Relaxed crystal structures

U3Si2 (Pbam), relaxed in PBE:
{"group": "Pbam", "cell": {"a": 6.608, "b": 7.67, "c": 3.803}, "sites": [["U", "2a", 0, 0, 0], ["U", "4h", 0.2491, 0.3775, 0.5], ["Si", "4g", 0.0922, 0.636, 0]]}

USi (Imma), no spin, relaxed in r2SCAN:
{"group": "Imma", "cell": {"a": 3.98, "b": 3.951, "c": 9.152}, "sites": [["U", "4e", 0, 0.25, 0.6606], ["Si", "4e", 0, 0.25, 0.0876]]}

USi (Imma), relaxed in r2SCAN:
{"group": "Imma", "cell": {"a": 4.039, "b": 3.914, "c": 9.249}, "sites": [["U", "4e", 0, 0.25, 0.6603], ["Si", "4e", 0, 0.25, 0.0853]]}

U2Si (C2/m), no spin, relaxed in r2SCAN:
{"group": "C2/m", "cell": {"a": 10.359, "b": 3.869, "c": 6.102, "beta": 108.77}, "sites": [["U", "4i", 0.4679, 0, 0.2327], ["U", "4i", 0.8413, 0, 0.3629], ["Si", "4i", 0.148, 0, 0.1228]]}

U2Si (Cmcm), no spin, relaxed in r2SCAN:
{"group": "Cmcm", "cell": {"a": 3.83, "b": 15.25, "c": 3.97}, "sites": [["U", "4c", 0, 0.0534, 0.25], ["U", "4c", 0, 0.7394, 0.25], ["Si", "4c", 0, 0.3954, 0.25]]}

U2Si (C2/m), no spin, relaxed in r2SCAN:
{"group": "C2/m", "cell": {"a": 10.831, "b": 3.898, "c": 5.749, "beta": 106.36}, "sites": [["U", "4i", 0.4509, 0, 0.2751], ["U", "4i", 0.8032, 0, 0.3171], ["Si", "4i", 0.1147, 0, 0.1203]]}

U4Si3 (C2/m), relaxed in r2SCAN:
{"group": "C2/m", "cell": {"a": 10.538, "b": 3.981, "c": 12.729, "beta": 98.77}, "sites": [["U", "4i", 0.6132, 0, 0.1237], ["U", "4i", 0.2712, 0, 0.157], ["U", "4i", 0.4987, 0, 0.4016], ["U", "4i", 0.1612, 0, 0.424], ["Si", "4i", 0.9, 0, 0.0426], ["Si", "4i", 0.9827, 0, 0.2326], ["Si", "4i", 0.7963, 0, 0.3288]]}

U5Si4 (C2/m), relaxed in r2SCAN:
{"group": "C2/m", "cell": {"a": 10.462, "b": 3.986, "c": 16.538, "beta": 102.58}, "sites": [["U", "4i", 0.3309, 0, 0.0127], ["U", "4i", 0.5803, 0, 0.2048], ["U", "4i", 0.2416, 0, 0.2328], ["U", "4i", 0.4898, 0, 0.4232], ["U", "4i", 0.1546, 0, 0.441], ["Si", "4i", 0.0516, 0, 0.0755], ["Si", "4i", 0.8592, 0, 0.1426], ["Si", "4i", 0.9604, 0, 0.2909], ["Si", "4i", 0.781, 0, 0.3662]]}

U4Si3 (C2/m), relaxed in PBE:
{"group": "C2/m", "cell": {"a": 11.521, "b": 3.715, "c": 6.294, "beta": 107.71}, "sites": [["U", "4i", 0.6378, 0, 0.2793], ["U", "4i", 0.2928, 0, 0.2791], ["Si", "4i", 0.9229, 0, 0.0909], ["Si", "2c", 0, 0, 0.5]]}

USi (Imma), relaxed in PBE:
{"group": "Imma", "cell": {"a": 3.976, "b": 3.994, "c": 9.137}, "sites": [["U", "4e", 0, 0.25, 0.6583], ["Si", "4e", 0, 0.25, 0.0904]]}

U6Si5 (C2/m), relaxed in r2SCAN:
{"group": "C2/m", "cell": {"a": 9.87, "b": 3.951, "c": 10.635, "beta": 101.24}, "sites": [["U", "4i", 0.3326, 0, 0.0315], ["U", "4i", 0.5801, 0, 0.3202], ["U", "4i", 0.2515, 0, 0.38], ["Si", "4i", 0.061, 0, 0.1191], ["Si", "4i", 0.8604, 0, 0.2339], ["Si", "2c", 0, 0, 0.5]]}

U10Si9 (C2/m), relaxed in r2SCAN:
{"group": "C2/m", "cell": {"a": 9.93, "b": 3.976, "c": 18.385, "beta": 106.21}, "sites": [["U", "4i", 0.335, 0, 0.0185], ["U", "4i", 0.6191, 0, 0.1881], ["U", "4i", 0.2885, 0, 0.2247], ["U", "4i", 0.5625, 0, 0.3945], ["U", "4i", 0.2383, 0, 0.4287], ["Si", "4i", 0.0716, 0, 0.0696], ["Si", "4i", 0.8823, 0, 0.1368], ["Si", "4i", 0.0248, 0, 0.276], ["Si", "4i", 0.8365, 0, 0.3442], ["Si", "2c", 0, 0, 0.5]]}
